Relaxed structures from a DFT study of SiHCl2 adsorbed on Co/Si-terminated CoSi2(110)

They can include metastable forms and reference structures, such as a clean host or a free molecule. Learned potentials proposed many of the starting structures, and made any amorphous part.

A slab (Cl2Co30HSi61), relaxed in rev-vdW-DF2 with the first 54 atoms held:
94
Lattice="11.3475 0 0 -3.7825 10.6985 0 0 0 25" pbc="T T F"
Co 0 0 6
Si 6.935 0.446 6
Si 9.456 1.337 6
Co 5.043 1.783 6
Si 0.63 2.229 6
Si 3.152 3.12 6
Co -1.261 3.566 6
Si 5.674 4.012 6
Si 8.195 4.904 6
Co 3.783 5.349 6
Si -0.63 5.795 6
Si 1.891 6.687 6
Co -2.522 7.132 6
Si 4.413 7.578 6
Si 6.935 8.47 6
Co 2.522 8.915 6
Si -1.891 9.361 6
Si 0.63 10.253 6
Si 1.261 0.446 7.891
Co 8.195 0.892 7.891
Si 3.783 1.337 7.891
Si 6.304 2.229 7.891
Co 1.891 2.675 7.891
Si 8.826 3.12 7.891
Si 0 4.012 7.891
Co 6.935 4.458 7.891
Si 2.522 4.904 7.891
Si 5.043 5.795 7.891
Co 0.63 6.241 7.891
Si 7.565 6.687 7.891
Si -1.261 7.578 7.891
Co 5.674 8.024 7.891
Si 1.261 8.47 7.891
Si 3.782 9.361 7.891
Co -0.63 9.807 7.891
Si 6.304 10.253 7.891
Co 0 0 9.783
Si 6.935 0.446 9.783
Si 9.456 1.337 9.783
Co 5.043 1.783 9.783
Si 0.63 2.229 9.783
Si 3.152 3.12 9.783
Co -1.261 3.566 9.783
Si 5.674 4.012 9.783
Si 8.195 4.904 9.783
Co 3.783 5.349 9.783
Si -0.63 5.795 9.783
Si 1.891 6.687 9.783
Co -2.522 7.132 9.783
Si 4.413 7.578 9.783
Si 6.935 8.47 9.783
Co 2.522 8.915 9.783
Si -1.891 9.361 9.783
Si 0.63 10.253 9.783
Co 8.192 0.885 11.607
Co 6.949 4.46 11.614
Co 5.655 8.035 11.62
Si 1.246 0.438 11.693
Si 3.791 1.359 11.673
Si 6.306 2.231 11.681
Co 1.879 2.665 11.663
Si 8.837 3.111 11.697
Si -0.018 4.02 11.692
Si 2.534 4.886 11.665
Si 5.048 5.798 11.673
Co 0.643 6.256 11.678
Si 7.553 6.697 11.687
Si -1.281 7.559 11.696
Si 1.315 8.459 11.745
Si 3.756 9.362 11.739
Co -0.612 9.795 11.712
Si 6.302 10.255 11.703
Si 0.593 2.214 13.509
Si 3.197 3.127 13.507
Si 5.713 4.045 13.534
Co 3.805 5.351 13.52
Si -0.658 5.785 13.523
Si -2 9.331 13.47
Si 0.708 10.34 13.453
Si 7.019 0.528 13.582
Si 9.386 1.327 13.579
Co 5.067 1.81 13.556
Co 10.074 3.562 13.568
Si 8.14 4.873 13.555
Si 1.863 6.579 13.589
Co 8.786 7.111 13.561
Si 4.451 7.582 13.553
Si 6.858 8.434 13.585
Co 7.533 10.693 13.571
Co 2.547 9.002 13.728
H 2.677 9.284 15.288
Si 1.724 7.897 15.522
Cl -0.012 8.533 16.458
Cl 2.862 7.033 17.018

A slab (Cl2Co30HSi61), relaxed in rev-vdW-DF2 with the first 54 atoms held:
94
Lattice="11.3475 0 0 -3.7825 10.6985 0 0 0 25" pbc="T T F"
Co 0 0 6
Si 6.935 0.446 6
Si 9.456 1.337 6
Co 5.043 1.783 6
Si 0.63 2.229 6
Si 3.152 3.12 6
Co -1.261 3.566 6
Si 5.674 4.012 6
Si 8.195 4.904 6
Co 3.783 5.349 6
Si -0.63 5.795 6
Si 1.891 6.687 6
Co -2.522 7.132 6
Si 4.413 7.578 6
Si 6.935 8.47 6
Co 2.522 8.915 6
Si -1.891 9.361 6
Si 0.63 10.253 6
Si 1.261 0.446 7.891
Co 8.195 0.892 7.891
Si 3.783 1.337 7.891
Si 6.304 2.229 7.891
Co 1.891 2.675 7.891
Si 8.826 3.12 7.891
Si 0 4.012 7.891
Co 6.935 4.458 7.891
Si 2.522 4.904 7.891
Si 5.043 5.795 7.891
Co 0.63 6.241 7.891
Si 7.565 6.687 7.891
Si -1.261 7.578 7.891
Co 5.674 8.024 7.891
Si 1.261 8.47 7.891
Si 3.782 9.361 7.891
Co -0.63 9.807 7.891
Si 6.304 10.253 7.891
Co 0 0 9.783
Si 6.935 0.446 9.783
Si 9.456 1.337 9.783
Co 5.043 1.783 9.783
Si 0.63 2.229 9.783
Si 3.152 3.12 9.783
Co -1.261 3.566 9.783
Si 5.674 4.012 9.783
Si 8.195 4.904 9.783
Co 3.783 5.349 9.783
Si -0.63 5.795 9.783
Si 1.891 6.687 9.783
Co -2.522 7.132 9.783
Si 4.413 7.578 9.783
Si 6.935 8.47 9.783
Co 2.522 8.915 9.783
Si -1.891 9.361 9.783
Si 0.63 10.253 9.783
Co 1.893 2.682 11.613
Co 0.63 6.238 11.588
Co -0.618 9.805 11.611
Si 1.272 0.451 11.692
Co 8.189 0.882 11.682
Si 3.783 1.338 11.688
Si 6.29 2.219 11.687
Si 8.838 3.115 11.695
Si -0.003 4.015 11.704
Co 6.929 4.458 11.71
Si 2.532 4.899 11.699
Si 5.032 5.781 11.68
Si 7.587 6.693 11.697
Si -1.25 7.58 11.694
Co 5.681 8.03 11.679
Si 1.286 8.48 11.733
Si 3.743 9.365 11.713
Si 6.324 10.266 11.697
Si 4.378 7.548 13.411
Si 6.872 0.428 13.523
Si 9.512 1.357 13.512
Co 5.018 1.78 13.547
Si 5.551 4 13.501
Si 8.293 4.934 13.487
Si 1.783 6.614 13.51
Si 7.028 8.502 13.5
Co 0.031 0.018 13.564
Si 0.715 2.258 13.573
Si 3.09 3.126 13.576
Co -1.231 3.569 13.568
Si -0.552 5.824 13.599
Co -2.483 7.147 13.56
Si -1.81 9.399 13.578
Si 0.572 10.234 13.57
Co 3.743 5.408 13.66
Co 2.528 8.859 13.673
Si 3.612 6.058 15.81
Cl 2.754 8.154 16.012
H 2.716 5.392 16.805
Cl 5.409 6.279 16.86

A slab (Cl2Co30HSi61), relaxed in rev-vdW-DF2 with the first 54 atoms held:
94
Lattice="11.3475 0 0 -3.7825 10.6985 0 0 0 25" pbc="T T F"
Co 0 0 6
Si 6.935 0.446 6
Si 9.456 1.337 6
Co 5.043 1.783 6
Si 0.63 2.229 6
Si 3.152 3.12 6
Co -1.261 3.566 6
Si 5.674 4.012 6
Si 8.195 4.904 6
Co 3.783 5.349 6
Si -0.63 5.795 6
Si 1.891 6.687 6
Co -2.522 7.132 6
Si 4.413 7.578 6
Si 6.935 8.47 6
Co 2.522 8.915 6
Si -1.891 9.361 6
Si 0.63 10.253 6
Si 1.261 0.446 7.891
Co 8.195 0.892 7.891
Si 3.783 1.337 7.891
Si 6.304 2.229 7.891
Co 1.891 2.675 7.891
Si 8.826 3.12 7.891
Si 0 4.012 7.891
Co 6.935 4.458 7.891
Si 2.522 4.904 7.891
Si 5.043 5.795 7.891
Co 0.63 6.241 7.891
Si 7.565 6.687 7.891
Si -1.261 7.578 7.891
Co 5.674 8.024 7.891
Si 1.261 8.47 7.891
Si 3.782 9.361 7.891
Co -0.63 9.807 7.891
Si 6.304 10.253 7.891
Co 0 0 9.783
Si 6.935 0.446 9.783
Si 9.456 1.337 9.783
Co 5.043 1.783 9.783
Si 0.63 2.229 9.783
Si 3.152 3.12 9.783
Co -1.261 3.566 9.783
Si 5.674 4.012 9.783
Si 8.195 4.904 9.783
Co 3.783 5.349 9.783
Si -0.63 5.795 9.783
Si 1.891 6.687 9.783
Co -2.522 7.132 9.783
Si 4.413 7.578 9.783
Si 6.935 8.47 9.783
Co 2.522 8.915 9.783
Si -1.891 9.361 9.783
Si 0.63 10.253 9.783
Co 1.906 2.667 11.636
Co 5.679 8.016 11.62
Co -0.63 9.791 11.612
Si 1.256 0.439 11.683
Co 8.186 0.883 11.662
Si 3.8 1.325 11.697
Si 6.297 2.246 11.686
Si 8.822 3.116 11.666
Si 0.009 3.987 11.658
Co 6.946 4.487 11.664
Si 2.521 4.912 11.688
Si 5.022 5.802 11.706
Co 0.599 6.25 11.673
Si 7.595 6.721 11.743
Si 1.273 8.479 11.697
Si 3.778 9.339 11.695
Si 6.32 10.245 11.687
Si -1.304 7.569 11.761
Si 6.897 0.437 13.505
Si 9.508 1.337 13.495
Si 0.637 2.218 13.53
Si 3.134 3.128 13.526
Co 10.083 3.555 13.512
Si 5.662 4.012 13.532
Si 8.233 4.926 13.513
Si 1.893 6.683 13.519
Co 5.045 1.79 13.563
Co 3.775 5.362 13.573
Si -0.539 5.741 13.591
Si 4.456 7.609 13.583
Si 6.829 8.479 13.575
Co 2.525 8.91 13.566
Si -1.817 9.456 13.551
Si 0.591 10.241 13.562
Co -3.767 10.673 13.563
Co 8.77 7.225 13.749
H 8.492 7.368 15.313
Si -1.293 6.766 15.564
Cl -0.274 8.199 16.644
Cl -1.756 5.289 16.941

A slab (Cl2Co30HSi61), relaxed in rev-vdW-DF2 with the first 54 atoms held:
94
Lattice="11.3475 0 0 -3.7825 10.6985 0 0 0 25" pbc="T T F"
Co 0 0 6
Si 6.935 0.446 6
Si 9.456 1.337 6
Co 5.043 1.783 6
Si 0.63 2.229 6
Si 3.152 3.12 6
Co -1.261 3.566 6
Si 5.674 4.012 6
Si 8.195 4.904 6
Co 3.783 5.349 6
Si -0.63 5.795 6
Si 1.891 6.687 6
Co -2.522 7.132 6
Si 4.413 7.578 6
Si 6.935 8.47 6
Co 2.522 8.915 6
Si -1.891 9.361 6
Si 0.63 10.253 6
Si 1.261 0.446 7.891
Co 8.195 0.892 7.891
Si 3.783 1.337 7.891
Si 6.304 2.229 7.891
Co 1.891 2.675 7.891
Si 8.826 3.12 7.891
Si 0 4.012 7.891
Co 6.935 4.458 7.891
Si 2.522 4.904 7.891
Si 5.043 5.795 7.891
Co 0.63 6.241 7.891
Si 7.565 6.687 7.891
Si -1.261 7.578 7.891
Co 5.674 8.024 7.891
Si 1.261 8.47 7.891
Si 3.782 9.361 7.891
Co -0.63 9.807 7.891
Si 6.304 10.253 7.891
Co 0 0 9.783
Si 6.935 0.446 9.783
Si 9.456 1.337 9.783
Co 5.043 1.783 9.783
Si 0.63 2.229 9.783
Si 3.152 3.12 9.783
Co -1.261 3.566 9.783
Si 5.674 4.012 9.783
Si 8.195 4.904 9.783
Co 3.783 5.349 9.783
Si -0.63 5.795 9.783
Si 1.891 6.687 9.783
Co -2.522 7.132 9.783
Si 4.413 7.578 9.783
Si 6.935 8.47 9.783
Co 2.522 8.915 9.783
Si -1.891 9.361 9.783
Si 0.63 10.253 9.783
Co 8.193 0.897 11.608
Co 6.931 4.456 11.614
Co 5.664 8.021 11.614
Si 1.261 0.422 11.675
Si 3.805 1.328 11.699
Si 6.305 2.231 11.705
Si 8.826 3.122 11.698
Si -0.009 4.022 11.677
Si 2.538 4.919 11.704
Si 5.047 5.793 11.694
Co 0.638 6.242 11.665
Si 7.568 6.685 11.69
Si -1.273 7.581 11.682
Si 1.284 8.474 11.707
Si 3.775 9.369 11.699
Co -0.615 9.803 11.657
Si 6.292 10.25 11.669
Co 1.889 2.673 11.763
Si 0.497 2.178 13.49
Si 3.306 3.169 13.461
Si -0.671 5.793 13.496
Si 1.929 6.702 13.53
Si 6.897 8.436 13.537
Si -1.93 9.357 13.513
Si 0.654 10.265 13.522
Co 7.527 10.672 13.52
Si 7.027 0.464 13.578
Si 9.397 1.317 13.575
Co 5.09 1.777 13.576
Co 10.077 3.587 13.599
Si 5.755 4.046 13.589
Si 8.146 4.888 13.565
Co 3.819 5.378 13.57
Co 8.816 7.127 13.554
Si 4.465 7.615 13.552
Co 2.542 8.932 13.58
Si -0.766 3.595 15.771
Cl 1.18 2.563 16.032
H -0.474 4.824 16.568
Cl 9.342 2.491 17.041

A slab (Cl2Co30HSi61), relaxed in rev-vdW-DF2 with the first 54 atoms held:
94
Lattice="11.3475 0 0 -3.7825 10.6985 0 0 0 25" pbc="T T F"
Co 0 0 6
Si 6.935 0.446 6
Si 9.456 1.337 6
Co 5.043 1.783 6
Si 0.63 2.229 6
Si 3.152 3.12 6
Co -1.261 3.566 6
Si 5.674 4.012 6
Si 8.195 4.904 6
Co 3.783 5.349 6
Si -0.63 5.795 6
Si 1.891 6.687 6
Co -2.522 7.132 6
Si 4.413 7.578 6
Si 6.935 8.47 6
Co 2.522 8.915 6
Si -1.891 9.361 6
Si 0.63 10.253 6
Si 1.261 0.446 7.891
Co 8.195 0.892 7.891
Si 3.783 1.337 7.891
Si 6.304 2.229 7.891
Co 1.891 2.675 7.891
Si 8.826 3.12 7.891
Si 0 4.012 7.891
Co 6.935 4.458 7.891
Si 2.522 4.904 7.891
Si 5.043 5.795 7.891
Co 0.63 6.241 7.891
Si 7.565 6.687 7.891
Si -1.261 7.578 7.891
Co 5.674 8.024 7.891
Si 1.261 8.47 7.891
Si 3.782 9.361 7.891
Co -0.63 9.807 7.891
Si 6.304 10.253 7.891
Co 0 0 9.783
Si 6.935 0.446 9.783
Si 9.456 1.337 9.783
Co 5.043 1.783 9.783
Si 0.63 2.229 9.783
Si 3.152 3.12 9.783
Co -1.261 3.566 9.783
Si 5.674 4.012 9.783
Si 8.195 4.904 9.783
Co 3.783 5.349 9.783
Si -0.63 5.795 9.783
Si 1.891 6.687 9.783
Co -2.522 7.132 9.783
Si 4.413 7.578 9.783
Si 6.935 8.47 9.783
Co 2.522 8.915 9.783
Si -1.891 9.361 9.783
Si 0.63 10.253 9.783
Co 1.891 2.67 11.605
Co 6.919 4.454 11.648
Co 0.646 6.238 11.602
Co -0.634 9.817 11.607
Si 1.256 0.449 11.702
Co 8.19 0.893 11.748
Si 3.78 1.34 11.707
Si 6.275 2.235 11.705
Si 8.823 3.149 11.672
Si 0.009 4.011 11.678
Si 2.526 4.891 11.696
Si 5.023 5.775 11.703
Si 7.584 6.663 11.674
Si -1.248 7.583 11.677
Si 1.244 8.469 11.684
Si 3.757 9.355 11.703
Si 6.301 10.25 11.662
Co 5.669 8.019 11.751
Si 9.59 1.404 13.448
Si 6.783 0.401 13.473
Co -1.237 3.595 13.529
Si 5.667 4.01 13.53
Si 8.22 4.91 13.52
Si -0.561 5.817 13.541
Co -2.477 7.126 13.53
Si 4.263 7.523 13.476
Si 7.083 8.5 13.451
Co 4.994 1.798 13.583
Si 0.692 2.256 13.586
Si 3.041 3.082 13.579
Co 3.756 5.304 13.577
Si 1.818 6.638 13.576
Co 2.449 8.895 13.559
Si -1.831 9.383 13.581
Si 0.529 10.238 13.587
Co 7.552 10.694 13.597
Si 6.874 10.457 15.707
Cl 8.896 0.881 16.24
Cl 6.245 8.474 16.26
H 0.215 0.099 16.844
